Relaxed structures: I41/amd ScVO4(101) on P63/mmc GaSe(0001)

3 cells of ScVO4(101) on 7 of GaSe(0001), with [010] along [1-100]; the film is strained by −3.9% and −4.0% in the plane and +6.5% along its normal. The learned potential PET-MAD placed the film on the substrate, for up to three pairs of terminations. DFT then relaxed up to 6 Å on each side of the interface, with the rest of the substrate held and the rest of the film rigid, and the same atoms of each slab alone.

The interface (42 Ga, 96 O, 24 Sc, 42 Se and 24 V atoms), relaxed in r2SCAN+rVV10:
228
Lattice="0 6.5082 0 -13.1512 -3.2541 0 0 0 56" pbc="T T F"
Se -9.395 -1.081 7.36
Se -5.637 -1.081 7.36
Se -11.274 2.173 7.36
Se -7.516 2.173 7.36
Se -3.759 2.173 7.36
Se -0.001 2.173 7.36
Se -1.88 5.427 7.36
Ga -11.275 -2.167 8.523
Ga -9.396 1.087 8.523
Ga -5.638 1.087 8.523
Ga -1.881 1.087 8.523
Ga -7.517 4.341 8.523
Ga -3.76 4.341 8.523
Ga -0.002 4.341 8.523
Ga -11.271 -2.17 10.964
Ga -9.393 1.085 10.964
Ga -5.635 1.085 10.964
Ga -1.878 1.084 10.964
Ga -7.514 4.339 10.964
Ga -3.756 4.339 10.964
Ga 0.001 4.339 10.964
Se -9.394 -1.085 12.125
Se -5.636 -1.085 12.125
Se -11.273 2.169 12.125
Se -7.515 2.169 12.125
Se -3.757 2.169 12.125
Se 0 2.169 12.125
Se -1.879 5.423 12.125
Se -11.273 -2.169 15.385
Se -9.394 1.085 15.385
Se -5.636 1.085 15.385
Se -1.879 1.085 15.385
Se -7.515 4.339 15.385
Se -3.757 4.339 15.385
Se 0 4.339 15.385
Ga -9.394 -1.085 16.544
Ga -5.636 -1.085 16.544
Ga -11.273 2.169 16.544
Ga -7.515 2.169 16.544
Ga -3.757 2.169 16.544
Ga 0 2.169 16.544
Ga -1.879 5.423 16.544
Ga -9.394 -1.085 18.977
Ga -5.636 -1.085 18.977
Ga -11.273 2.169 18.977
Ga -7.515 2.169 18.977
Ga -3.757 2.169 18.977
Ga 0 2.169 18.977
Ga -1.879 5.423 18.977
Se -11.273 -2.169 20.137
Se -9.394 1.085 20.137
Se -5.636 1.085 20.137
Se -1.879 1.085 20.137
Se -7.515 4.339 20.137
Se -3.757 4.339 20.137
Se 0 4.339 20.137
Se -9.394 -1.085 23.396
Se -5.636 -1.085 23.396
Se -11.273 2.169 23.396
Se -7.515 2.169 23.396
Se -3.757 2.169 23.396
Se 0 2.169 23.396
Se -1.879 5.423 23.396
Ga -11.276 -2.174 24.549
Ga -9.396 1.087 24.55
Ga -3.76 4.342 24.543
Ga -5.642 1.082 24.559
Ga -1.872 1.084 24.551
Ga -7.508 4.34 24.562
Ga 0 4.342 24.568
Ga -11.244 -2.205 26.976
Ga -13.13 1.115 27.017
Ga -9.442 1.077 26.975
Ga -5.604 1.065 26.997
Ga -1.906 1.07 26.983
Ga -3.766 4.33 26.962
Ga -7.518 4.364 27.004
Se -13.139 -1.09 28.112
Se -9.406 -1.082 28.126
Se -7.533 2.162 28.109
Se -3.747 2.179 28.123
Se -1.904 5.421 28.148
Se -5.617 -1.089 28.175
Se -11.264 2.175 28.196
O -12.828 -3.064 30.858
O -8.402 0.212 30.89
O -4.022 3.469 30.884
O -12.566 0.838 30.974
O -3.776 0.839 30.967
O -8.16 4.106 30.975
Sc -12.531 -1.128 31.116
Sc -8.109 2.145 31.138
Sc -3.742 5.395 31.182
O -10.586 -1.286 31.297
O -6.175 1.963 31.35
O -1.819 5.199 31.47
O -5.842 -1.026 31.579
O -10.218 2.231 31.558
O -1.474 2.221 31.562
V -8.973 -1.131 31.72
V -4.56 2.121 31.734
V -0.184 5.369 31.753
O -12.679 -1.147 33.232
V -5.654 -1.093 33.21
O -8.293 2.119 33.248
V -10.021 2.16 33.192
V -1.257 2.157 33.192
O -3.926 5.373 33.274
O -8.962 -1.075 33.503
O -4.559 2.181 33.517
O -0.146 5.444 33.537
O -10.847 0.86 33.928
O -2.084 0.859 33.929
O -6.484 4.114 33.934
O -6.427 0.196 34.005
O -10.783 3.448 34.002
O -2.019 3.445 34.003
Sc -11.005 -1.093 34.539
Sc -6.618 2.162 34.548
Sc -2.221 5.414 34.539
Sc -7.738 -1.099 35.25
Sc -12.103 2.155 35.257
Sc -3.34 2.155 35.252
O -12.268 -2.377 35.922
O -12.285 0.176 35.905
O -3.515 0.178 35.91
O -7.886 0.874 35.926
O -7.901 3.432 35.911
O -3.499 4.129 35.925
O -9.725 -1.092 36.155
O -5.338 2.161 36.156
O -0.955 5.416 36.157
O -5.918 -1.122 36.423
O -10.302 2.132 36.423
O -1.534 2.132 36.423
V -13.066 -1.104 36.727
V -8.682 2.15 36.727
V -4.299 5.404 36.727
V -9.625 -1.106 37.897
V -5.241 2.148 37.897
V -0.857 5.402 37.897
O -8.004 -1.084 38.195
O -12.388 2.17 38.195
O -3.621 2.17 38.195
O -12.936 -1.096 38.467
O -8.552 2.158 38.467
O -4.168 5.412 38.467
O -10.412 -2.386 38.714
O -10.39 0.174 38.724
O -1.623 0.174 38.724
O -6.028 0.868 38.714
O -6.007 3.428 38.724
O -1.644 4.122 38.714
Sc -6.221 -1.103 39.34
Sc -10.604 2.151 39.34
Sc -1.837 2.151 39.34
Sc -11.644 -1.106 40.122
Sc -7.26 2.148 40.122
Sc -2.877 5.402 40.122
O -7.448 0.177 40.748
O -11.852 0.871 40.734
O -3.084 0.872 40.734
O -11.832 3.431 40.748
O -3.065 3.431 40.748
O -7.468 4.126 40.734
O -4.926 -1.114 40.992
O -9.31 2.14 40.992
O -0.542 2.14 40.992
O -9.856 -1.122 41.259
O -5.472 2.132 41.259
O -1.088 5.386 41.259
V -8.236 -1.104 41.562
V -12.62 2.15 41.562
V -3.853 2.15 41.562
V -4.795 -1.106 42.733
V -9.179 2.148 42.733
V -0.411 2.148 42.733
O -11.942 -1.084 43.031
O -7.559 2.17 43.031
O -3.175 5.424 43.031
O -8.106 -1.096 43.303
O -12.49 2.158 43.303
O -3.723 2.158 43.303
O -5.58 0.176 43.539
O -9.963 3.43 43.539
O -1.196 3.43 43.539
O -9.954 0.869 43.552
O -1.187 0.869 43.552
O -5.57 4.123 43.552
Sc -10.112 -1.105 44.232
Sc -5.729 2.149 44.232
Sc -1.345 5.403 44.232
Sc -6.864 -1.103 44.912
Sc -11.248 2.151 44.912
Sc -2.481 2.151 44.912
O -11.407 -2.393 45.487
O -11.408 0.189 45.495
O -2.64 0.189 45.495
O -7.023 0.861 45.487
O -7.024 3.443 45.495
O -2.639 4.115 45.487
O -8.912 -1.103 46.003
O -4.528 2.151 46.003
O -0.144 5.405 46.003
V -12.217 -1.104 46.247
O -5.186 -1.097 46.189
O -9.57 2.157 46.189
V -7.833 2.15 46.247
O -0.802 2.157 46.189
V -3.449 5.404 46.247
V -8.934 -1.097 47.81
V -4.551 2.157 47.81
V -0.167 5.411 47.81
O -12.025 -1.106 47.876
O -7.641 2.148 47.876
O -3.258 5.402 47.876
O -7.324 -1.079 48.229
Sc -5.38 -1.099 48.246
O -11.708 2.175 48.229
Sc -9.764 2.155 48.246
O -2.941 2.175 48.229
Sc -0.997 2.155 48.246
O -9.608 0.225 48.596
O -0.841 0.225 48.596
O -5.199 0.829 48.607
O -5.224 3.479 48.596
O -9.583 4.083 48.607
O -0.816 4.083 48.607

The strained slab of I41/amd ScVO4(101) alone (96 O, 24 Sc and 24 V atoms), relaxed in r2SCAN+rVV10:
144
Lattice="0 6.5082 0 -13.1512 -3.2541 0 0 0 32" pbc="T T F"
O -12.761 -3.04 7.144
O -8.377 0.214 7.144
O -3.995 3.468 7.144
O -12.559 0.833 7.225
O -3.792 0.833 7.226
O -8.175 4.087 7.226
Sc -12.497 -1.117 7.47
Sc -8.114 2.137 7.47
Sc -3.73 5.392 7.47
O -10.56 -1.26 7.574
O -6.177 1.993 7.575
O -1.793 5.248 7.572
O -5.843 -1.041 7.869
O -10.226 2.212 7.87
O -1.458 2.213 7.87
V -8.945 -1.128 7.975
V -4.561 2.126 7.976
V -0.178 5.38 7.975
O -12.678 -1.135 9.543
V -5.646 -1.096 9.496
O -8.295 2.119 9.543
V -10.03 2.158 9.497
V -1.263 2.158 9.497
O -3.91 5.374 9.543
O -8.952 -1.079 9.774
O -4.568 2.175 9.774
O -0.185 5.429 9.773
O -10.859 0.86 10.227
O -2.091 0.86 10.227
O -6.475 4.114 10.227
O -6.424 0.194 10.287
O -10.808 3.448 10.286
O -2.041 3.448 10.287
Sc -11.004 -1.094 10.834
Sc -6.62 2.16 10.834
Sc -2.236 5.414 10.834
Sc -7.747 -1.099 11.522
Sc -12.131 2.156 11.522
Sc -3.363 2.155 11.522
O -12.283 -2.379 12.209
O -12.299 0.179 12.194
O -3.532 0.179 12.194
O -7.899 0.875 12.209
O -7.915 3.433 12.194
O -3.516 4.129 12.209
O -9.732 -1.092 12.44
O -5.348 2.162 12.44
O -0.965 5.416 12.44
O -5.934 -1.121 12.709
O -10.318 2.133 12.709
O -1.55 2.133 12.709
V -13.082 -1.102 13.012
V -8.698 2.152 13.012
V -4.315 5.406 13.012
V -9.641 -1.105 14.183
V -5.257 2.149 14.183
V -0.874 5.404 14.183
O -8.021 -1.082 14.481
O -12.404 2.172 14.481
O -3.637 2.172 14.481
O -12.952 -1.095 14.753
O -8.568 2.159 14.753
O -4.185 5.413 14.753
O -10.428 -2.385 15
O -10.407 0.176 15.01
O -1.639 0.176 15.01
O -6.044 0.869 15
O -6.023 3.43 15.01
O -1.66 4.123 15
Sc -6.237 -1.101 15.626
Sc -10.621 2.153 15.626
Sc -1.853 2.153 15.626
Sc -11.66 -1.104 16.408
Sc -7.277 2.15 16.408
Sc -2.893 5.404 16.408
O -7.465 0.178 17.033
O -11.868 0.873 17.02
O -3.1 0.873 17.02
O -11.848 3.432 17.033
O -3.081 3.432 17.033
O -7.484 4.127 17.02
O -4.942 -1.113 17.278
O -9.326 2.141 17.278
O -0.558 2.141 17.278
O -9.872 -1.121 17.545
O -5.488 2.133 17.545
O -1.104 5.387 17.545
V -8.253 -1.102 17.848
V -12.636 2.152 17.848
V -3.869 2.152 17.848
V -4.811 -1.105 19.018
V -9.195 2.149 19.018
V -0.428 2.149 19.018
O -11.959 -1.082 19.316
O -7.575 2.172 19.316
O -3.191 5.426 19.316
O -8.122 -1.095 19.589
O -12.506 2.159 19.589
O -3.739 2.159 19.589
O -5.596 0.178 19.825
O -9.97 0.87 19.838
O -1.203 0.87 19.838
O -9.979 3.432 19.825
O -1.212 3.432 19.825
O -5.586 4.124 19.838
Sc -10.129 -1.104 20.518
Sc -5.745 2.15 20.518
Sc -1.361 5.404 20.518
Sc -6.881 -1.102 21.198
Sc -11.264 2.152 21.198
Sc -2.497 2.152 21.198
O -11.423 -2.392 21.773
O -11.424 0.191 21.781
O -2.657 0.191 21.781
O -7.039 0.862 21.773
O -7.04 3.445 21.781
O -2.655 4.116 21.773
O -8.928 -1.102 22.288
O -4.544 2.152 22.288
O -0.16 5.406 22.288
V -12.233 -1.103 22.532
O -5.202 -1.096 22.475
O -9.586 2.158 22.475
V -7.849 2.152 22.532
O -0.819 2.158 22.475
V -3.465 5.406 22.532
V -8.951 -1.096 24.096
V -4.567 2.158 24.096
V -0.183 5.412 24.096
O -12.041 -1.105 24.162
O -7.658 2.149 24.162
O -3.274 5.403 24.162
O -7.341 -1.077 24.515
Sc -5.397 -1.097 24.532
O -11.724 2.177 24.515
Sc -9.78 2.157 24.532
O -2.957 2.177 24.515
Sc -1.013 2.157 24.532
O -9.624 0.226 24.881
O -0.857 0.226 24.881
O -5.215 0.83 24.892
O -5.241 3.48 24.881
O -9.599 4.085 24.892
O -0.832 4.085 24.892
